Relaxed crystal structures

Sr16Y7Bi8MnO48 (P-1), relaxed in r2SCANh:
{"group": "P-1", "cell": {"a": 11.739, "b": 11.756, "c": 11.789, "alpha": 89.82, "beta": 60.18, "gamma": 60.4}, "sites": [["Sr", "2i", 0.224, 0.8949, 0.1441], ["Sr", "2i", 0.2316, 0.4006, 0.644], ["Sr", "2i", 0.2346, 0.1448, 0.3981], ["Sr", "2i", 0.238, 0.6429, 0.8867], ["Sr", "2i", 0.2663, 0.3555, 0.106], ["Sr", "2i", 0.2694, 0.843, 0.6037], ["Sr", "2i", 0.2734, 0.1088, 0.8546], ["Sr", "2i", 0.2791, 0.6007, 0.3617], ["Y", "1a", 0, 0, 0], ["Y", "1b", 0, 0, 0.5], ["Y", "1c", 0, 0.5, 0], ["Y", "1d", 0.5, 0, 0], ["Y", "1e", 0.5, 0.5, 0], ["Y", "1f", 0.5, 0, 0.5], ["Y", "1g", 0, 0.5, 0.5], ["Bi", "2i", 0.0005, 0.7492, 0.2496], ["Bi", "2i", 0.0024, 0.2487, 0.2494], ["Bi", "2i", 0.4979, 0.7461, 0.2527], ["Bi", "2i", 0.4991, 0.2519, 0.2548], ["Mn", "1h", 0.5, 0.5, 0.5], ["O", "2i", 0.0289, 0.1475, 0.8885], ["O", "2i", 0.0321, 0.6454, 0.3866], ["O", "2i", 0.0345, 0.8793, 0.829], ["O", "2i", 0.0454, 0.3719, 0.3258], ["O", "2i", 0.0455, 0.5809, 0.1325], ["O", "2i", 0.0457, 0.081, 0.6332], ["O", "2i", 0.0506, 0.6204, 0.862], ["O", "2i", 0.0637, 0.1126, 0.3549], ["O", "2i", 0.2399, 0.6303, 0.5899], ["O", "2i", 0.2425, 0.1318, 0.082], ["O", "2i", 0.2423, 0.1757, 0.6262], ["O", "2i", 0.2428, 0.6728, 0.1251], ["O", "2i", 0.2574, 0.8238, 0.3754], ["O", "2i", 0.2594, 0.369, 0.4188], ["O", "2i", 0.2612, 0.3313, 0.862], ["O", "2i", 0.2617, 0.8587, 0.9097], ["O", "2i", 0.4383, 0.887, 0.6449], ["O", "2i", 0.441, 0.3872, 0.149], ["O", "2i", 0.4544, 0.4182, 0.8691], ["O", "2i", 0.4549, 0.9092, 0.3736], ["O", "2i", 0.4598, 0.1273, 0.1738], ["O", "2i", 0.4641, 0.6185, 0.6542], ["O", "2i", 0.4713, 0.8538, 0.1165], ["O", "2i", 0.4753, 0.3744, 0.6081]]}
